Relaxed structures from a DFT study of the aqueous equilibrium [Hf(OH)4(H2O)2] + C3H6O3 ⇌ [Hf(C3H4O3)(OH)2(H2O)3] + H2O; ligand, in any protonation state: L-lactate

They can include metastable forms and fragments. Learned potentials proposed many of the starting structures.

A dissolved species (3 C, 12 H, 1 Hf and 8 O atoms, singlet), relaxed in B3LYP-D4 in a continuum of water:
24
pbc="F F F"
Hf 2.037 0.05 -0.2
O -1.572 0.192 -0.675
C -1.98 0.481 0.671
C -2.761 -0.69 1.266
C -0.754 0.813 1.533
O 0.415 0.536 1.081
O -0.955 1.311 2.646
H -2.609 1.386 0.662
H -3.105 -0.444 2.28
H -2.131 -1.592 1.309
H -3.642 -0.901 0.641
O 0.473 -1.566 -0.82
O 0.694 1.351 -1.569
O 2.87 -1.364 0.962
O 3.051 -0.337 -1.894
O 3.15 1.609 0.413
H -2.361 0.1 -1.233
H -0.414 -1.129 -0.85
H 0.612 -1.98 -1.686
H 0.838 1.283 -2.526
H -0.249 1.102 -1.402
H 2.607 -2.294 0.982
H 2.835 -0.056 -2.793
H 2.952 2.136 1.2

A dissolved species (3 C, 10 H, 1 Hf and 7 O atoms, singlet), relaxed in B3LYP-D4 in a continuum of water:
21
pbc="F F F"
Hf -0.769 -0.197 -0.965
O 0.531 1.271 -0.521
C 1.711 1.059 0.218
C 1.744 1.92 1.481
C 1.832 -0.439 0.559
O 0.837 -1.166 0.157
O 2.813 -0.885 1.165
H 2.592 1.305 -0.406
H 2.684 1.768 2.033
H 1.671 2.983 1.206
H 0.899 1.667 2.141
O -0.226 -0.556 -2.859
O -1.701 -0.407 1.127
O -2.409 0.926 -1.28
O -1.628 -2.311 -1.044
H -0.672 -1.138 -3.49
H -2.664 -0.462 1.234
H -1.313 -1.031 1.762
H -2.921 1.433 -0.637
H -1.23 -2.942 -1.666
H -1.781 -2.798 -0.217

A dissolved species (3 C, 10 H, 1 Hf and 7 O atoms, singlet), relaxed in B3LYP-D4 in a continuum of water:
21
pbc="F F F"
Hf 0.453 -1.172 -1.164
O -1.093 -0.043 0.105
C -1.005 1.379 0.311
C -0.776 1.718 1.778
C 0.135 1.871 -0.587
O 0.798 0.953 -1.21
O 0.368 3.078 -0.672
H -1.936 1.843 -0.05
H 0.169 1.283 2.138
H -1.606 1.327 2.385
H -0.739 2.81 1.905
O -0.64 -1.174 -2.84
O -0.27 -2.802 -0.256
O 2.167 -1.798 -2.005
O 1.718 -0.912 0.802
H -1.743 -0.456 0.697
H -1.432 -1.697 -3.024
H -0.844 -2.853 0.521
H 3 -1.917 -1.53
H 1.424 -1.431 1.568
H 1.852 -0.008 1.129

A dissolved species (3 C, 12 H, 1 Hf and 8 O atoms, singlet), relaxed in B3LYP-D4 in a continuum of water:
24
pbc="F F F"
Hf 0.65 0.932 0.133
O -0.761 -0.311 1.004
C -0.655 -1.709 1.006
C -1.874 -2.37 0.358
C 0.645 -2.123 0.301
O 1.335 -1.136 -0.172
O 0.988 -3.309 0.209
H -0.566 -2.082 2.046
H -1.972 -2.055 -0.694
H -1.793 -3.467 0.391
H -2.786 -2.073 0.897
O -1.083 2.171 1.053
O -0.404 0.427 -1.884
O 2.62 0.898 -1.076
O 0.837 2.767 -0.806
O 1.745 1.224 1.793
H 2.449 1.884 1.854
H -1.566 2.837 0.536
H 2.857 0.059 -1.504
H -1.026 -0.318 -1.92
H 0.207 3.495 -0.73
H -1.74 1.518 1.355
H -0.798 1.146 -2.402
H 2.69 1.597 -1.747

A dissolved species with 12 outer waters (3 C, 34 H, 1 Hf and 19 O atoms, singlet), relaxed in B3LYP-D4 in a continuum of water:
57
pbc="F F F"
Hf 0.54 0.109 -0.41
O -0.504 1.273 1.201
C -0.128 2.608 1.546
C 0.422 2.691 2.967
C 0.907 3.053 0.511
O 1.255 2.175 -0.359
O 1.372 4.203 0.564
H -1.006 3.268 1.441
H 1.318 2.062 3.073
H -0.34 2.351 3.683
H 0.683 3.731 3.206
O -0.969 0.377 -1.675
O -0.077 -1.609 0.481
O 1.919 -0.472 -1.762
O 2.18 -0.153 1.172
H -1.117 0.84 1.888
H -1.285 0.012 -2.534
H -0.872 -2.118 0.218
H 2.888 -0.348 -1.648
H 1.88 -0.414 2.064
H 2.948 0.474 1.241
O -4.598 0.003 -2.978
H -5.178 -0.746 -2.777
H -4.266 0.318 -2.096
O 4.08 3.976 0.143
H 3.115 4.164 0.234
H 4.519 4.641 0.695
O -1.957 0.022 2.932
H -2.571 -0.51 2.372
H -1.235 -0.591 3.194
O -1.369 -3.191 -2.895
H -1.548 -3.992 -3.41
H -0.376 -3.119 -2.843
O -3.633 -1.247 1.149
H -3.218 -1.958 0.603
H -4.502 -1.587 1.411
O 4.333 1.426 1.021
H 4.262 2.382 0.756
H 5.026 1.383 1.697
O -2.301 -3.124 -0.341
H -2.267 -4.027 0.008
H -2.026 -3.192 -1.292
O -3.462 0.894 -0.656
H -3.591 0.184 0.011
H -2.53 0.763 -0.965
O 0.436 -1.409 3.076
H 0.218 -1.635 2.126
H 0.644 -2.249 3.511
O -2.081 -0.718 -3.941
H -3.009 -0.533 -3.667
H -1.905 -1.643 -3.654
O 4.639 0.001 -1.351
H 4.619 0.48 -0.489
H 5.141 -0.809 -1.175
O 1.316 -2.908 -2.756
H 1.696 -3.549 -2.137
H 1.563 -2.015 -2.384

A dissolved species with 12 outer waters (3 C, 34 H, 1 Hf and 19 O atoms, singlet), relaxed in B3LYP-D4 in a continuum of water:
57
pbc="F F F"
Hf -0.398 0.298 0.057
O -1.758 1.037 1.68
C -2.095 2.426 1.792
C -1.691 2.983 3.151
C -1.421 3.163 0.631
O -0.714 2.418 -0.161
O -1.563 4.377 0.492
H -3.184 2.531 1.647
H -0.603 2.898 3.295
H -2.202 2.422 3.947
H -1.981 4.04 3.229
O -1.9 -0.297 -1.196
O -0.314 -1.553 0.95
O 1.088 0.17 -1.321
O 1.225 0.847 1.553
H -2.519 0.449 2.033
H -1.902 -1.264 -1.343
H -0.514 -2.253 0.29
H 1.973 -0.161 -1.037
H 1.753 0.062 1.826
H 1.884 1.538 1.226
O 5.094 1.034 0
H 4.592 0.234 -0.29
H 5.585 1.325 -0.784
O 2.928 2.636 0.612
H 3.743 2.121 0.394
H 2.516 2.826 -0.263
O 3.459 -1.066 -0.582
H 3.41 -1.761 -1.279
H 3.123 -1.464 0.252
O -1.942 -2.482 2.914
H -2.158 -3.391 2.656
H -1.311 -2.158 2.218
O -3.699 -0.453 2.423
H -4.084 -0.538 1.516
H -3.204 -1.292 2.598
O 0.575 -1.765 -3.12
H 0.767 -1.037 -2.467
H -0.083 -1.348 -3.712
O 1.55 2.866 -1.83
H 1.48 1.882 -1.821
H 0.715 3.111 -1.387
O -1.038 -3.065 -1.32
H -1.268 -3.977 -1.55
H -0.427 -2.744 -2.03
O 3.084 -2.867 -2.66
H 2.232 -2.527 -3.013
H 3.719 -2.761 -3.385
O -4.462 -0.261 -0.198
H -3.553 -0.241 -0.594
H -4.927 -0.97 -0.667
O -1.475 0.04 -3.935
H -2.307 -0.184 -4.379
H -1.686 0.008 -2.971
O 2.224 -1.72 1.801
H 2.395 -2.292 2.563
H 1.269 -1.849 1.55

A dissolved species with 12 outer waters (3 C, 34 H, 1 Hf and 19 O atoms, singlet), relaxed in B3LYP-D4 in a continuum of water:
57
pbc="F F F"
Hf 0.412 0.735 -0.332
O 1.429 2.333 0.449
C 2.649 2.192 1.141
C 2.572 2.752 2.562
C 3.067 0.711 1.147
O 2.268 -0.084 0.513
O 4.095 0.331 1.727
H 3.451 2.724 0.593
H 3.54 2.648 3.072
H 2.311 3.819 2.526
H 1.804 2.22 3.145
O 1.188 0.707 -2.195
O -0.286 0.287 1.773
O -1.352 1.564 -0.75
O -0.27 -1.383 -0.523
H 0.701 1.008 -2.993
H -1.247 0.203 2.002
H 0.203 -0.404 2.3
H -2.139 1.867 -0.246
H -0.32 -1.736 -1.452
H -1.14 -1.624 -0.104
O -0.536 3.957 1.538
H 0.188 3.398 1.167
H -1.346 3.487 1.288
O -2.924 -0.024 2.22
H -2.981 -0.833 1.649
H -3.257 -0.277 3.095
O -4.284 -1.206 -1.614
H -3.613 -0.748 -2.18
H -4.66 -1.9 -2.176
O 2.257 -1.644 -3.026
H 2.529 -2.081 -2.191
H 1.965 -0.741 -2.729
O -2.719 -2.013 0.418
H -3.338 -1.804 -0.335
H -2.868 -2.944 0.642
O 2.807 -2.637 -0.373
H 1.972 -3.111 -0.235
H 2.627 -1.728 -0.033
O 0.979 -1.57 3.242
H 0.465 -2.391 3.262
H 1.891 -1.845 2.973
O -3.607 2.175 0.719
H -3.631 2.98 1.257
H -3.462 1.438 1.358
O -0.405 -2.143 -3.089
H -0.657 -3.059 -3.279
H 0.579 -2.087 -3.217
O 3.558 -2.279 2.512
H 3.434 -2.725 1.654
H 3.862 -1.377 2.25
O -2.237 0.068 -2.937
H -1.621 -0.694 -2.984
H -1.946 0.587 -2.146
O -0.324 1.446 -4.468
H -0.504 2.397 -4.521
H -1.132 1.058 -4.063

A dissolved species with 12 outer waters (3 C, 34 H, 1 Hf and 19 O atoms, singlet), relaxed in B3LYP-D4 in a continuum of water:
57
pbc="F F F"
Hf -0.654 -0.286 0.696
O 0.349 1.391 1.311
C 1.715 1.4 1.652
C 1.948 2.054 3.013
C 2.256 -0.038 1.606
O 1.408 -0.923 1.198
O 3.424 -0.29 1.934
H 2.285 1.958 0.883
H 3.021 2.088 3.252
H 1.563 3.085 2.995
H 1.424 1.495 3.804
O -0.344 0.02 -1.245
O -1.083 -1.179 2.741
O -2.509 0.523 0.861
O -1.082 -2.382 0.143
H -0.71 -0.372 -2.063
H -2.003 -0.984 3.065
H -0.933 -2.154 2.819
H -2.778 1.218 0.225
H -1.022 -2.74 -0.793
H -0.968 -3.106 0.805
O -0.521 -3.814 2.365
H -0.826 -4.653 2.741
H 0.458 -3.896 2.205
O -0.42 3.475 -0.154
H -0.532 4.244 0.426
H -0.134 2.726 0.446
O 1.099 0.191 -4.73
H 1.476 0.541 -3.879
H 0.982 0.97 -5.294
O 2.014 -3.602 1.554
H 1.824 -2.662 1.324
H 2.805 -3.521 2.131
O -1.258 -0.866 -3.759
H -0.456 -0.477 -4.185
H -1.931 -0.143 -3.718
O -3.094 1.165 -3.483
H -2.951 1.683 -2.654
H -3.037 1.815 -4.198
O 4.224 -2.701 3.009
H 5.087 -2.934 2.634
H 3.989 -1.837 2.593
O 1.711 3.719 -1.87
H 0.925 3.696 -1.271
H 1.405 4.173 -2.669
O -3.565 -0.229 3.189
H -3.359 0.138 2.286
H -4.291 -0.857 3.052
O 1.988 0.973 -2.265
H 1.172 0.635 -1.815
H 1.934 1.951 -2.162
O -0.958 -3.193 -2.357
H -1.665 -3.814 -2.594
H -1.122 -2.385 -2.904
O -2.823 2.535 -1.096
H -1.968 2.944 -0.809
H -3.49 3.23 -0.994

A dissolved species with 12 outer waters (3 C, 36 H, 1 Hf and 20 O atoms, singlet), relaxed in B3LYP-D4 in a continuum of water:
60
pbc="F F F"
Hf 0.101 0.383 -0.21
O -1.15 -1.147 0.509
C -0.782 -2.504 0.532
C -1.738 -3.377 -0.288
C 0.643 -2.627 0.007
O 1.152 -1.542 -0.44
O 1.253 -3.718 0.013
H -0.769 -2.874 1.575
H -1.742 -3.057 -1.341
H -1.436 -4.433 -0.236
H -2.759 -3.289 0.111
O -1.817 1.353 0.415
O -0.869 0.039 -2.22
O 1.975 0.633 -1.387
O 0.323 2.488 -0.676
O 0.987 0.622 1.624
H 1.556 1.404 1.747
H -1.95 2.329 0.562
H 2.598 -0.079 -1.709
H -1.826 -0.252 -2.221
H -0.366 3.104 -0.379
H -2.649 0.863 0.599
H -0.811 0.84 -2.803
H 2.308 1.508 -1.696
O 1.908 3.326 1.44
H 2.684 3.838 1.169
H 1.424 3.099 0.608
O 0.468 -5.827 1.611
H 0.43 -6.602 1.032
H 0.707 -5.08 1.012
O -0.313 3.901 3.027
H 0.544 3.805 2.554
H -0.521 2.983 3.324
O -3.439 -0.737 -2.193
H -4.002 -0.085 -2.637
H -3.702 -0.702 -1.244
O 3.722 -3.543 -1.126
H 3.805 -4.286 -1.742
H 2.824 -3.641 -0.717
O -1.778 3.971 0.762
H -1.319 4.05 1.643
H -2.577 4.517 0.812
O 1.742 -1.571 3.051
H 1.47 -0.769 2.537
H 1.159 -1.573 3.823
O 3.755 -1.097 -2.334
H 3.596 -1.241 -3.279
H 3.735 -2.003 -1.928
O -0.777 1.201 3.626
H -0.174 0.918 2.891
H -1.665 0.968 3.315
O 2.568 3.246 -1.967
H 2.378 3.482 -2.887
H 1.686 3.223 -1.518
O -3.686 -0.573 0.549
H -4.23 -0.951 1.255
H -2.763 -0.963 0.64
O -0.456 2.453 -3.34
H -1.263 2.978 -3.453
H -0.169 2.617 -2.407

A dissolved species with 12 outer waters (3 C, 36 H, 1 Hf and 20 O atoms, singlet), relaxed in B3LYP-D4 in a continuum of water:
60
pbc="F F F"
Hf 1.087 0.012 -0.423
O -0.233 -1.46 0.372
C 0.226 -2.766 0.65
C -0.846 -3.827 0.412
C 1.496 -3.019 -0.158
O 1.981 -1.979 -0.733
O 2.02 -4.147 -0.221
H 0.543 -2.823 1.712
H -1.123 -3.877 -0.652
H -0.483 -4.816 0.727
H -1.743 -3.584 1
O -0.783 1.087 0.35
O 0.063 -0.304 -2.422
O 2.967 0.164 -1.609
O 1.275 2.059 -1.015
O 2.027 0.263 1.36
H 2.81 0.822 1.453
H -0.656 2.048 0.588
H 3.55 -0.571 -1.953
H -0.826 -0.743 -2.314
H 0.876 2.733 -0.438
H -1.207 0.652 1.134
H -0.075 0.539 -2.93
H 3.332 1.031 -1.904
O -1.831 -0.504 2.281
H -1.347 -1.059 1.615
H -2.78 -0.49 2.001
O 0.18 3.307 3.563
H 1.01 3.673 3.905
H 0.292 2.319 3.609
O -2.208 -1.473 -1.599
H -2.745 -0.666 -1.455
H -1.642 -1.534 -0.792
O 0.44 0.606 3.558
H 1.037 0.456 2.78
H -0.425 0.256 3.261
O -0.228 3.619 0.922
H -0.065 3.599 1.905
H -0.933 4.267 0.777
O 3.555 2.778 -2.107
H 3.392 3.052 -3.022
H 2.646 2.686 -1.693
O 0.047 2.208 -3.389
H -0.806 2.659 -3.299
H 0.492 2.302 -2.499
O -4.398 -0.288 1.33
H -4.159 0.24 0.538
H -4.892 0.326 1.918
O -3.303 1.004 -0.904
H -2.403 1.225 -0.581
H -3.572 1.732 -1.484
O 4.645 -1.64 -2.609
H 4.536 -2.567 -2.269
H 4.512 -1.706 -3.567
O 4.375 -4.151 -1.581
H 3.503 -4.173 -1.103
H 4.308 -4.837 -2.262
O -5.781 1.368 3.102
H -6.519 1.852 2.699
H -5.208 2.061 3.467

A dissolved species with 12 outer waters (3 C, 36 H, 1 Hf and 20 O atoms, singlet), relaxed in B3LYP-D4 in a continuum of water:
60
pbc="F F F"
Hf -0.696 -0.521 0.487
O -1.986 0.833 1.773
C -1.844 2.249 1.878
C -1.646 2.685 3.325
C -0.655 2.597 0.993
O -0.072 1.613 0.43
O -0.303 3.786 0.859
H -2.736 2.736 1.449
H -0.737 2.228 3.745
H -2.513 2.375 3.927
H -1.558 3.778 3.381
O -1.959 -0.344 -1.02
O -1.973 -1.821 1.618
O 1.116 -0.511 -0.57
O 0.687 -0.728 2.334
H -2.806 0.483 2.227
H -1.897 -0.641 -1.956
H -1.517 -2.414 2.233
H 1.542 0.361 -0.699
H 1.587 -1.077 2.104
H 0.376 -1.216 3.112
O -0.153 -2.682 -0.07
H -0.929 -3.276 -0.055
H 0.362 -2.94 -0.876
O 2.826 1.67 -1.234
H 2.572 2.592 -0.988
H 3.543 1.397 -0.616
O 2.954 0.869 -3.834
H 3.857 0.574 -4.026
H 2.984 1.205 -2.901
O 2.011 4.211 -0.542
H 1.154 4.07 -0.065
H 1.78 4.731 -1.326
O -1.652 -1.289 -3.611
H -0.674 -1.173 -3.594
H -1.786 -2.238 -3.382
O 2.956 -1.442 1.061
H 3.191 -2.375 0.943
H 2.311 -1.214 0.323
O 0.94 -3.614 -2.377
H 1.165 -2.769 -2.843
H 1.741 -4.158 -2.383
O -3.989 -0.566 2.742
H -3.315 -1.22 2.393
H -3.98 -0.669 3.706
O 4.729 0.589 0.476
H 4.177 -0.177 0.767
H 4.903 1.096 1.283
O -1.85 -3.955 -2.75
H -0.879 -4.002 -2.626
H -2.212 -3.88 -1.842
O 1.081 -1.072 -3.192
H 1.763 -0.462 -3.557
H 1.061 -0.86 -2.216
O -1.889 5.968 1.495
H -1.324 5.18 1.319
H -1.282 6.626 1.864
O -2.83 -3.704 -0.093
H -3.049 -4.504 0.408
H -2.683 -2.99 0.588

A dissolved species with 12 outer waters (3 C, 36 H, 1 Hf and 20 O atoms, singlet), relaxed in B3LYP-D4 in a continuum of water:
60
pbc="F F F"
Hf 0.775 0.048 -0.749
O -0.866 0.968 0.524
C -0.937 2.376 0.769
C -0.993 2.676 2.261
C 0.271 3.008 0.081
O 1.018 2.21 -0.586
O 0.481 4.228 0.188
H -1.834 2.775 0.268
H -0.091 2.301 2.767
H -1.876 2.192 2.703
H -1.07 3.76 2.426
O -0.407 0.524 -2.35
O -0.089 -1.658 0.098
O 2.8 0.199 -1.152
O 1.651 0.129 1.433
H -1.785 0.579 0.407
H -0.698 -0.221 -2.907
H -0.301 -1.571 1.05
H 3.28 0.992 -0.823
H 2.404 -0.508 1.449
H 0.99 -0.21 2.081
O 1.24 -1.739 -2.213
H 1.539 -2.528 -1.703
H 1.977 -1.522 -2.841
O 1.771 -3.532 -0.205
H 1.484 -4.454 -0.136
H 0.99 -2.965 0.052
O -1.238 -2.1 -3.545
H -1.773 -2.241 -2.733
H -0.32 -2.169 -3.213
O 4.334 2.36 -0.238
H 4.506 2.249 0.709
H 3.885 3.239 -0.311
O -2.412 -2.314 -1.001
H -1.52 -2.147 -0.573
H -2.716 -3.17 -0.666
O -0.391 -1.051 2.865
H -0.265 -1.731 3.543
H -1.347 -0.782 2.917
O -2.836 1.696 -2.096
H -1.922 1.313 -2.21
H -3.288 1.524 -2.935
O -3.01 -0.335 2.87
H -3.223 -0.145 1.935
H -3.574 -1.104 3.116
O -3.293 0.063 0.047
H -3.337 0.658 -0.743
H -3.112 -0.835 -0.325
O 3.697 -1.642 0.713
H 3.539 -1.046 -0.059
H 3.155 -2.43 0.501
O 3.384 -0.746 -3.545
H 4.166 -1.318 -3.512
H 3.343 -0.297 -2.652
O -4.546 -2.509 3.668
H -4.427 -3.287 3.1
H -5.499 -2.329 3.634
O 3.081 4.814 -0.469
H 2.121 4.64 -0.295
H 3.117 5.117 -1.39
